Relaxed point defects in LaSnSbO6 (P312)

Each is one defect in a periodic cell, named by the atoms that it adds and removes. Nearby atoms may have rearranged, and its site needn't be the most stable one. Unless it was free, the lattice is the bulk crystal's, which may come from another functional.

O in place of one Sb atom (La8O49Sb7Sn8, charge -7), loosely relaxed in r2SCAN:
72
Lattice="0 0 10.4127 5.3435 9.2552 0 -5.3435 9.2552 0" pbc="T T T"
La 5.061 9.046 0.052
La 0.208 9.215 0.121
La -2.632 13.92 0.244
La 2.537 13.856 0.166
O 1.125 3.189 0.515
O -1.028 5.055 1.34
O -0.643 10.797 1.283
O -0.33 13.854 1.333
O 1.502 6.493 1.422
O 2.322 9.281 1.428
O -3.736 6.529 1.47
O -3.705 9.473 1.544
O 1.949 12.111 1.541
O -1.061 16.562 1.464
O -1.022 7.806 1.62
O -0.739 1.496 1.692
Sn -4.062 11.419 2.146
O -2.411 12.675 2.412
Sb -0.142 6.213 2.584
Sn -2.79 7.961 2.641
Sn -0.19 12.151 2.642
Sb 0.019 15.327 2.607
Sn 2.632 7.675 2.731
Sb 2.881 10.807 2.677
O 1.125 10.702 3.563
O -1.714 15.34 3.633
O 0.656 4.874 3.687
O -1.796 6.379 3.695
O 0.827 7.673 3.677
O 0.772 13.865 3.675
O 0.761 16.766 3.727
O 3.525 9.199 3.789
O 3.498 12.078 3.964
O 1.056 2.051 4.092
O -2.392 9.151 4.145
O -1.044 11.8 4.446
La -2.837 13.305 4.802
La -0.331 9.541 5.015
La -2.545 4.581 5.066
La -5.022 9.447 5.118
O 1.645 6.26 6.563
O 1.874 9.362 6.63
O -0.905 16.862 6.628
O -0.694 4.566 6.697
O -0.983 7.465 6.659
O 4.313 10.911 6.748
O 1.663 12.2 6.686
O -0.823 13.917 6.697
O 1.622 15.521 6.682
O -3.354 9.229 6.849
O -3.629 11.982 6.835
O -1.052 10.792 6.961
Sn 2.623 7.715 7.61
Sb 0.031 6.118 7.711
Sb -0.06 15.43 7.73
Sb 2.612 10.825 7.755
Sn -0.085 12.361 7.826
Sn -2.647 7.611 7.866
Sn 0.002 3.03 7.952
Sb -2.702 10.691 8.04
O 0.806 4.693 8.83
O 0.933 7.518 8.796
O -1.618 6.181 8.885
O 3.673 6.422 8.869
O 3.254 9.291 8.862
O 1.019 10.996 8.934
O 0.626 13.959 8.893
O 0.922 16.72 8.929
O -4.455 10.678 8.95
O 3.562 12.136 8.952
O -1.798 12.157 9.028
O -1.963 9.176 9.085

O in place of one Sb atom (La8O49Sb7Sn8, charge -6, atomic moments summing to 0.9 μB), loosely relaxed in r2SCAN:
72
Lattice="0 0 10.4127 5.3435 9.2552 0 -5.3435 9.2552 0" pbc="T T T"
La 5.048 9.034 0.034
La 0.211 9.207 0.106
La 2.554 13.867 0.14
La -2.586 13.996 0.177
O 1.277 3.251 0.674
O -1.024 5.033 1.331
O -0.628 10.806 1.256
O -0.381 13.84 1.344
O 1.504 6.49 1.415
O 2.324 9.292 1.442
O -1.071 16.539 1.449
O -3.749 6.503 1.468
O -1.034 7.794 1.597
O -3.739 9.445 1.554
O 1.936 12.108 1.566
O -0.749 1.528 1.669
Sn -4.11 11.348 2.22
Sb -0.148 6.212 2.56
Sn -2.798 7.941 2.634
Sn -0.042 12.142 2.572
O -2.42 12.536 2.586
Sb 0.007 15.317 2.614
Sn 2.633 7.669 2.725
Sb 2.893 10.794 2.701
O 1.12 10.689 3.601
O -1.728 15.329 3.634
O 0.638 4.887 3.69
O -1.787 6.389 3.689
O 0.825 7.67 3.665
O 0.798 13.853 3.654
O 0.763 16.746 3.728
O 3.538 9.189 3.783
O 3.485 12.083 3.97
O -2.385 9.161 4.119
O 0.985 2.038 4.158
O -1.135 11.88 4.281
La -2.937 13.387 4.885
La -0.346 9.457 5.006
La -2.528 4.597 5.07
La -5.04 9.399 5.153
O 1.645 6.241 6.569
O 1.864 9.352 6.614
O -0.91 16.86 6.621
O -0.683 4.564 6.701
O -0.968 7.466 6.662
O 1.676 12.203 6.677
O -0.803 13.93 6.674
O 1.636 15.545 6.671
O 4.317 10.893 6.761
O -3.64 12.007 6.85
O -3.349 9.252 6.857
O -1.073 10.855 6.875
Sn 2.621 7.716 7.6
Sb 0.032 6.108 7.728
Sb 2.605 10.813 7.746
Sb -0.044 15.438 7.716
Sn -0.073 12.372 7.809
Sn -2.641 7.63 7.866
Sn -0.008 3.021 7.955
Sb -2.69 10.721 8.032
O 0.948 7.498 8.799
O 0.786 4.679 8.864
O -1.621 6.195 8.887
O 3.679 6.419 8.853
O 3.242 9.283 8.861
O 1.003 10.986 8.909
O 0.629 13.971 8.888
O 0.921 16.739 8.92
O -4.423 10.726 9.002
O 3.551 12.126 8.954
O -1.777 12.18 9.01
O -1.928 9.204 9.056
